Relaxed structures: P4/nmm LiOH(001) on I-4 Cu2ZnSnS4(001)

5 cells of LiOH(001) on 2 of Cu2ZnSnS4(001), with [2-10] along [110]; the film is strained by −2.6% and −2.6% in the plane and +2.4% along its normal. The learned potential PET-MAD placed the film on the substrate, for up to three pairs of terminations. DFT then relaxed up to 6 Å on each side of the interface, with the rest of the substrate held and the rest of the film rigid, and the same atoms of each slab alone.

The interface (20 Cu, 50 H, 50 Li, 50 O, 40 S, 10 Sn and 10 Zn atoms), relaxed in r2SCAN+rVV10:
230
Lattice="5.3958 5.3958 0 -5.3958 5.3958 0 0 0 60.48" pbc="T T F"
Cu 2.668 2.717 6.566
Zn 0.033 10.752 6.739
S -1.291 3.991 7.126
S 1.276 6.786 7.122
S 1.306 1.464 7.522
S -1.312 9.31 7.517
Cu -0.228 2.874 8.739
Sn -2.445 5.202 8.713
Sn 2.458 5.595 8.704
Cu 0.237 7.917 8.736
S -1.304 1.371 10.11
S 1.247 4.002 10.107
S -1.238 6.794 10.113
S 1.303 9.428 10.106
Zn -2.701 2.701 11.416
Zn 2.698 2.699 11.387
Cu 0.001 5.392 11.43
Cu 5.391 5.397 11.399
S -1.393 4.125 12.707
S 4.003 4.125 12.707
S -4.003 6.666 12.707
S 1.393 6.666 12.707
Sn 0 2.698 14.099
Cu -2.698 5.396 14.099
Cu 2.698 5.396 14.099
Sn 0 8.094 14.099
S -3.968 4.091 15.491
S 1.427 4.091 15.491
S -1.427 6.701 15.491
S 3.968 6.701 15.491
Zn 0 0 16.791
Cu -2.698 2.698 16.791
Cu 2.698 2.698 16.791
Zn 0 5.396 16.791
S 1.305 1.427 18.091
S -1.305 3.968 18.091
S 1.305 6.823 18.091
S -1.305 9.364 18.091
Cu 0 2.698 19.483
Sn -2.698 5.396 19.483
Sn 2.698 5.396 19.483
Cu 0 8.094 19.483
S -1.27 1.393 20.876
S 1.27 4.003 20.876
S -1.27 6.789 20.876
S 1.27 9.399 20.876
Cu 0 0 22.176
Zn -2.698 2.698 22.176
Zn 2.698 2.698 22.176
Cu 0 5.396 22.176
S -1.393 4.125 23.476
S 4.003 4.125 23.476
S -4.003 6.666 23.476
S 1.393 6.666 23.476
Sn 0 2.698 24.868
Cu -2.698 5.396 24.868
Cu 2.698 5.396 24.868
Sn 0 8.094 24.868
S -3.968 4.091 26.26
S 1.427 4.091 26.26
S -1.427 6.701 26.26
S 3.968 6.701 26.26
Zn 0 0.001 27.545
Cu -2.698 2.698 27.552
Cu 2.693 2.694 27.573
Zn -0.001 5.394 27.574
S -1.245 9.319 28.849
S 1.24 1.47 28.857
S -1.347 3.989 28.863
S 1.349 6.798 28.86
Sn -2.874 5.327 30.239
Sn 2.873 5.457 30.237
Cu 0.051 2.888 30.299
Cu -0.054 7.905 30.282
S -1.573 6.81 31.638
S -1.143 1.465 31.676
S 1.572 3.988 31.655
Cu -0.007 5.392 31.678
S 1.136 9.317 31.67
Zn 2.672 8.061 32.797
H 1.913 5.968 33.547
H -0.045 10.725 33.513
H -2.006 4.747 33.601
H 1.296 3.134 33.717
H -1.415 7.469 33.747
O -2.178 4.091 34.296
O 2.088 6.605 34.26
O -0.056 10.716 34.477
O 1.107 3.146 34.662
O -1.227 7.478 34.694
Li -3.857 4.753 35.241
Li 3.744 5.907 35.225
Li -0.538 3.675 35.318
Li 0.441 6.976 35.311
Li -0.629 9.138 35.349
Li 0.51 1.504 35.35
Li 1.582 4.78 35.442
Li -1.682 5.867 35.529
Li 2.645 8.031 35.475
Li -2.761 8.02 35.644
O -1.153 2.089 36.214
O -0.032 5.321 36.236
O 1.044 8.562 36.214
O 3.199 4.383 36.294
O -3.326 6.275 36.322
H -1.126 2.031 37.172
H 3.245 4.544 37.239
H 0.001 5.306 37.196
H 1.006 8.614 37.172
H -3.425 6.116 37.264
H 1.026 3.141 37.771
H -2.205 4.226 37.771
H 2.062 6.43 37.771
H -1.169 7.486 37.771
H -0.083 10.707 37.769
O 1.009 3.163 38.73
O -2.228 4.242 38.73
O 2.089 6.4 38.73
O -1.149 7.479 38.73
O -0.07 10.717 38.73
Li 0.47 1.544 39.611
Li -0.61 3.701 39.609
Li -3.847 4.78 39.609
Li 1.549 4.782 39.611
Li -1.689 5.861 39.611
Li 3.707 5.859 39.609
Li 0.469 6.938 39.609
Li -2.768 8.018 39.609
Li 2.628 8.019 39.611
Li -0.609 9.099 39.611
O -1.15 2.082 40.49
O 3.167 4.241 40.49
O -0.07 5.32 40.49
O -3.308 6.399 40.49
O 1.009 8.557 40.49
H -1.149 2.083 41.454
H 3.168 4.241 41.454
H -0.07 5.321 41.454
H -3.307 6.4 41.454
H 1.01 8.558 41.454
H 1.01 3.163 41.952
H -2.227 4.243 41.952
H 2.089 6.401 41.952
H -1.148 7.48 41.952
H -0.069 10.718 41.952
O 1.009 3.163 42.916
O -2.228 4.242 42.916
O 2.089 6.4 42.916
O -1.149 7.479 42.916
O -0.07 10.717 42.916
Li 0.47 1.544 43.796
Li -0.61 3.701 43.795
Li -3.847 4.78 43.795
Li 1.549 4.782 43.796
Li -1.689 5.861 43.796
Li 3.707 5.859 43.795
Li 0.469 6.938 43.795
Li -2.768 8.018 43.795
Li 2.628 8.019 43.796
Li -0.609 9.099 43.796
O -1.15 2.082 44.676
O 3.167 4.241 44.676
O -0.07 5.32 44.676
O -3.308 6.399 44.676
O 1.009 8.557 44.676
H -1.149 2.083 45.639
H 3.168 4.241 45.639
H -0.07 5.321 45.639
H -3.307 6.4 45.639
H 1.01 8.558 45.639
H 1.01 3.163 46.137
H -2.227 4.243 46.137
H 2.089 6.401 46.137
H -1.148 7.48 46.137
H -0.069 10.718 46.137
O 1.009 3.163 47.101
O -2.228 4.242 47.101
O 2.089 6.4 47.101
O -1.149 7.479 47.101
O -0.07 10.717 47.101
Li 0.47 1.544 47.982
Li -0.61 3.701 47.98
Li -3.847 4.78 47.98
Li 1.549 4.782 47.982
Li -1.689 5.861 47.982
Li 3.707 5.859 47.98
Li 0.469 6.938 47.98
Li -2.768 8.018 47.98
Li 2.628 8.019 47.982
Li -0.609 9.099 47.982
O -1.15 2.082 48.861
O 3.167 4.241 48.861
O -0.07 5.32 48.861
O -3.308 6.399 48.861
O 1.009 8.557 48.861
H -1.155 2.077 49.821
H 3.161 4.236 49.821
H -0.076 5.315 49.821
H -3.314 6.394 49.821
H 1.003 8.552 49.821
H 0.991 3.167 50.321
H -2.246 4.247 50.321
H 5.308 5.326 50.321
H 2.07 6.405 50.321
H -1.167 7.484 50.321
O 1.003 3.175 51.28
O -2.235 4.254 51.28
O 5.319 5.333 51.28
O 2.082 6.412 51.28
O -1.155 7.491 51.28
Li 0.462 1.557 52.162
Li 2.619 2.633 52.16
Li -0.619 3.713 52.16
Li -3.856 4.792 52.16
Li 1.542 4.794 52.162
Li -1.696 5.873 52.162
Li 3.698 5.871 52.16
Li 0.461 6.95 52.16
Li 2.621 8.032 52.162
Li -0.617 9.111 52.162
O -1.156 2.094 53.036
O 3.16 4.252 53.036
O -0.077 5.331 53.036
O -3.315 6.41 53.036
O 1.002 8.569 53.036
H -1.157 2.087 53.992
H 3.16 4.245 53.992
H -0.078 5.324 53.992
H -3.315 6.404 53.992
H 1.001 8.562 53.992

The strained slab of P4/nmm LiOH(001) alone (50 H, 50 Li and 50 O atoms), relaxed in r2SCAN+rVV10:
150
Lattice="5.3958 5.3958 0 -5.3958 5.3958 0 0 0 33.6" pbc="T T F"
H 1.009 3.155 6.604
H -2.223 4.232 6.604
H 2.087 6.391 6.604
H -1.146 7.468 6.604
H -0.068 10.71 6.602
O 1.011 3.159 7.56
O -2.225 4.238 7.56
O 2.09 6.397 7.56
O -1.146 7.475 7.56
O -0.067 10.714 7.558
Li 0.471 1.542 8.436
Li -0.607 3.701 8.435
Li -3.845 4.781 8.431
Li 1.551 4.779 8.437
Li -1.687 5.857 8.437
Li 3.71 5.86 8.432
Li 0.472 6.939 8.436
Li -2.765 8.018 8.432
Li 2.63 8.017 8.436
Li -0.608 9.096 8.434
O -1.145 2.081 9.316
O 3.172 4.24 9.314
O -0.066 5.32 9.317
O -3.304 6.399 9.315
O 1.013 8.558 9.315
H -1.162 2.072 10.275
H 3.157 4.233 10.274
H -0.082 5.311 10.276
H -3.32 6.389 10.274
H 0.997 8.552 10.274
H 1.003 3.155 10.777
H -2.236 4.233 10.777
H 2.08 6.392 10.777
H -1.157 7.471 10.777
H -0.078 10.709 10.777
O 1.012 3.16 11.736
O -2.226 4.24 11.736
O 2.091 6.398 11.736
O -1.146 7.477 11.736
O -0.067 10.714 11.736
Li 0.472 1.542 12.617
Li -0.607 3.699 12.615
Li -3.845 4.778 12.615
Li 1.551 4.78 12.617
Li -1.686 5.859 12.617
Li 3.709 5.857 12.615
Li 0.472 6.936 12.615
Li -2.766 8.015 12.615
Li 2.63 8.017 12.617
Li -0.607 9.096 12.617
O -1.147 2.08 13.496
O 3.169 4.238 13.496
O -0.068 5.318 13.496
O -3.306 6.397 13.496
O 1.011 8.555 13.496
H -1.147 2.081 14.46
H 3.17 4.239 14.46
H -0.067 5.318 14.46
H -3.305 6.398 14.46
H 1.012 8.556 14.46
H 1.012 3.161 14.958
H -2.225 4.24 14.958
H 2.092 6.399 14.958
H -1.146 7.478 14.958
H -0.067 10.715 14.958
O 1.012 3.16 15.922
O -2.226 4.24 15.922
O 2.091 6.398 15.922
O -1.146 7.477 15.922
O -0.067 10.714 15.922
Li 0.472 1.542 16.802
Li -0.607 3.699 16.801
Li -3.845 4.778 16.801
Li 1.551 4.78 16.802
Li -1.686 5.859 16.802
Li 3.709 5.857 16.801
Li 0.472 6.936 16.801
Li -2.766 8.015 16.801
Li 2.63 8.017 16.802
Li -0.607 9.096 16.802
O -1.147 2.08 17.682
O 3.169 4.238 17.682
O -0.068 5.318 17.682
O -3.306 6.397 17.682
O 1.011 8.555 17.682
H -1.147 2.081 18.645
H 3.17 4.239 18.645
H -0.067 5.318 18.645
H -3.305 6.398 18.645
H 1.012 8.556 18.645
H 1.012 3.161 19.143
H -2.225 4.24 19.143
H 2.092 6.399 19.143
H -1.146 7.478 19.143
H -0.067 10.715 19.143
O 1.012 3.16 20.107
O -2.226 4.24 20.107
O 2.091 6.398 20.107
O -1.146 7.477 20.107
O -0.067 10.714 20.107
Li 0.472 1.542 20.988
Li -0.607 3.699 20.986
Li -3.845 4.778 20.986
Li 1.551 4.78 20.988
Li -1.686 5.859 20.988
Li 3.709 5.857 20.986
Li 0.472 6.936 20.986
Li -2.766 8.015 20.986
Li 2.63 8.017 20.988
Li -0.607 9.096 20.988
O -1.147 2.08 21.867
O 3.169 4.238 21.867
O -0.068 5.318 21.867
O -3.306 6.397 21.867
O 1.011 8.555 21.867
H -1.153 2.075 22.827
H 3.164 4.233 22.827
H -0.074 5.313 22.827
H -3.311 6.392 22.827
H 1.005 8.55 22.827
H 0.994 3.165 23.327
H -2.244 4.244 23.327
H 5.31 5.323 23.327
H 2.073 6.402 23.327
H -1.165 7.482 23.327
O 1.005 3.172 24.286
O -2.232 4.252 24.286
O 5.322 5.331 24.286
O 2.084 6.41 24.286
O -1.153 7.489 24.286
Li 0.465 1.554 25.168
Li 2.621 2.631 25.166
Li -0.616 3.71 25.166
Li -3.854 4.789 25.166
Li 1.544 4.792 25.168
Li -1.693 5.871 25.168
Li 3.7 5.869 25.166
Li 0.463 6.948 25.166
Li 2.623 8.029 25.168
Li -0.614 9.109 25.168
O -1.154 2.091 26.043
O 3.163 4.25 26.043
O -0.075 5.329 26.043
O -3.312 6.408 26.043
O 1.004 8.566 26.043
H -1.155 2.085 26.998
H 3.162 4.243 26.998
H -0.075 5.322 26.998
H -3.313 6.401 26.998
H 1.004 8.559 26.998

The interface (20 Cu, 50 H, 50 Li, 50 O, 40 S, 10 Sn and 10 Zn atoms), relaxed in r2SCAN+rVV10:
230
Lattice="5.3958 5.3958 0 -5.3958 5.3958 0 0 0 61.44" pbc="T T F"
Sn -2.011 4.812 6.73
Cu -0.123 2.827 7.649
S 1.45 4.235 7.848
S 3.944 6.588 7.849
S -4.053 4.078 7.949
S -1.204 6.821 7.931
Zn 2.673 2.724 9.02
Cu 0.039 0.102 9.12
Zn 2.616 7.963 9.104
Cu -0.026 5.345 9.182
S -1.45 4.073 10.535
S 4.023 4.155 10.465
S -3.949 6.685 10.52
S 1.371 6.588 10.554
Sn -0.009 8.102 11.845
Sn 0.007 2.693 11.862
Cu -2.689 5.389 11.904
Cu 2.738 5.356 11.897
S -3.968 4.091 13.296
S 1.427 4.091 13.296
S -1.427 6.701 13.296
S 3.968 6.701 13.296
Zn 0 0 14.595
Cu -2.698 2.698 14.595
Cu 2.698 2.698 14.595
Zn 0 5.396 14.595
S 1.305 1.427 15.895
S -1.305 3.968 15.895
S 1.305 6.823 15.895
S -1.305 9.364 15.895
Cu 0 2.698 17.288
Sn -2.698 5.396 17.288
Sn 2.698 5.396 17.288
Cu 0 8.094 17.288
S -1.27 1.393 18.68
S 1.27 4.003 18.68
S -1.27 6.789 18.68
S 1.27 9.399 18.68
Cu 0 0 19.98
Zn -2.698 2.698 19.98
Zn 2.698 2.698 19.98
Cu 0 5.396 19.98
S -1.393 4.125 21.28
S 4.003 4.125 21.28
S -4.003 6.666 21.28
S 1.393 6.666 21.28
Sn 0 2.698 22.672
Cu -2.698 5.396 22.672
Cu 2.698 5.396 22.672
Sn 0 8.094 22.672
S -3.968 4.091 24.064
S 1.427 4.091 24.064
S -1.427 6.701 24.064
S 3.968 6.701 24.064
Zn 0 0 25.364
Cu -2.698 2.698 25.364
Cu 2.698 2.698 25.364
Zn 0 5.396 25.364
S 1.305 1.427 26.664
S -1.305 3.968 26.664
S 1.305 6.823 26.664
S -1.305 9.364 26.664
Cu 0.009 2.706 27.947
Sn 2.694 5.394 28.028
Sn -2.694 5.397 28.14
Cu 0.018 8.11 28.092
S -1.209 1.403 29.307
S 1.204 4.008 29.324
S -1.231 6.846 29.553
S 1.262 9.347 29.588
Zn 2.633 2.821 30.713
Cu 5.268 5.368 30.748
Zn 2.778 7.925 30.749
Cu 0.073 5.394 30.805
S 1.202 1.465 32.037
S 3.484 4.658 32.002
S 1.91 6.15 32.027
S -1.261 3.91 32.085
Cu -2.582 5.531 32.333
Sn 0.845 3.539 33.536
H -1.394 2.617 34.431
H 3.538 4.936 34.354
H 0.208 6.243 34.355
H -2.979 6.823 34.43
H 1.354 9.321 34.374
O -0.842 2.757 35.214
O 3.473 4.97 35.318
O 0.148 6.076 35.3
O 1.334 9.263 35.334
O -3.065 7.097 35.352
Li 2.912 3.355 36.142
Li -0.365 4.455 36.148
Li 1.82 5.508 36.079
Li -0.317 9.802 36.143
Li -2.492 3.331 36.248
Li -3.569 5.468 36.241
Li 3.991 6.521 36.219
Li -1.429 6.596 36.224
Li 0.742 7.663 36.185
Li 0.739 2.203 36.257
O 1.245 3.878 36.999
O 0.201 0.615 37.114
O -1.931 4.94 37.097
O 2.371 7.098 37.061
O -0.876 8.209 37.081
H 1.239 3.937 37.959
H 2.358 7.049 38.02
H -0.882 8.254 38.039
H 0.182 0.577 38.073
H -1.887 4.934 38.056
H -0.876 2.797 38.594
H 3.449 4.959 38.593
H 0.191 6.09 38.594
H -3.03 7.129 38.593
H 1.288 9.28 38.593
O -0.874 2.814 39.553
O 3.442 4.972 39.553
O 0.205 6.051 39.553
O -3.033 7.13 39.553
O 1.284 9.289 39.553
Li 0.744 2.273 40.432
Li -2.494 3.352 40.432
Li 2.903 3.354 40.434
Li -0.335 4.433 40.434
Li -3.572 5.512 40.434
Li 1.823 5.51 40.432
Li -1.415 6.589 40.432
Li 3.982 6.591 40.434
Li 0.744 7.67 40.434
Li -0.335 9.827 40.432
O 0.204 0.654 41.314
O 1.283 3.892 41.314
O -1.954 4.971 41.314
O 2.362 7.129 41.314
O -0.875 8.208 41.314
H 0.205 0.655 42.277
H 1.284 3.893 42.277
H -1.953 4.972 42.277
H 2.363 7.13 42.277
H -0.874 8.209 42.277
H -0.874 2.815 42.775
H 3.443 4.973 42.775
H 0.205 6.052 42.775
H -3.032 7.131 42.775
H 1.285 9.29 42.775
O -0.874 2.814 43.739
O 3.442 4.972 43.739
O 0.205 6.051 43.739
O -3.033 7.13 43.739
O 1.284 9.289 43.739
Li 0.744 2.273 44.618
Li -2.494 3.352 44.618
Li 2.903 3.354 44.62
Li -0.335 4.433 44.62
Li -3.572 5.512 44.62
Li 1.823 5.51 44.618
Li -1.415 6.589 44.618
Li 3.982 6.591 44.62
Li 0.744 7.67 44.62
Li -0.335 9.827 44.618
O 0.204 0.654 45.499
O 1.283 3.892 45.499
O -1.954 4.971 45.499
O 2.362 7.129 45.499
O -0.875 8.208 45.499
H 0.205 0.655 46.462
H 1.284 3.893 46.462
H -1.953 4.972 46.462
H 2.363 7.13 46.462
H -0.874 8.209 46.462
H -0.874 2.815 46.96
H 3.443 4.973 46.96
H 0.205 6.052 46.96
H -3.032 7.131 46.96
H 1.285 9.29 46.96
O -0.874 2.814 47.924
O 3.442 4.972 47.924
O 0.205 6.051 47.924
O -3.033 7.13 47.924
O 1.284 9.289 47.924
Li 0.744 2.273 48.803
Li -2.494 3.352 48.803
Li 2.903 3.354 48.805
Li -0.335 4.433 48.805
Li -3.572 5.512 48.805
Li 1.823 5.51 48.803
Li -1.415 6.589 48.803
Li 3.982 6.591 48.805
Li 0.744 7.67 48.805
Li -0.335 9.827 48.803
O 0.204 0.654 49.684
O 1.283 3.892 49.684
O -1.954 4.971 49.684
O 2.362 7.129 49.684
O -0.875 8.208 49.684
H 0.198 0.649 50.644
H 1.278 3.887 50.644
H -1.96 4.966 50.644
H 2.357 7.124 50.644
H -0.881 8.204 50.644
H -0.892 2.818 51.144
H 3.424 4.977 51.144
H 0.187 6.056 51.144
H -3.051 7.135 51.144
H 1.266 9.293 51.144
O -0.881 2.826 52.103
O 3.436 4.984 52.103
O 0.198 6.063 52.103
O -3.039 7.142 52.103
O 1.277 9.301 52.103
Li 0.735 2.284 52.983
Li -2.502 3.364 52.983
Li 2.895 3.366 52.986
Li -0.342 4.445 52.986
Li -3.58 5.525 52.986
Li 1.814 5.522 52.983
Li -1.423 6.601 52.983
Li 3.974 6.604 52.986
Li 0.737 7.683 52.986
Li -0.344 9.839 52.983
O 0.197 0.665 53.859
O 1.277 3.903 53.859
O -1.961 4.982 53.859
O 2.356 7.14 53.859
O -0.882 8.22 53.859
H 0.197 0.659 54.815
H 1.276 3.896 54.815
H -1.962 4.976 54.815
H 2.355 7.134 54.815
H -0.882 8.213 54.815
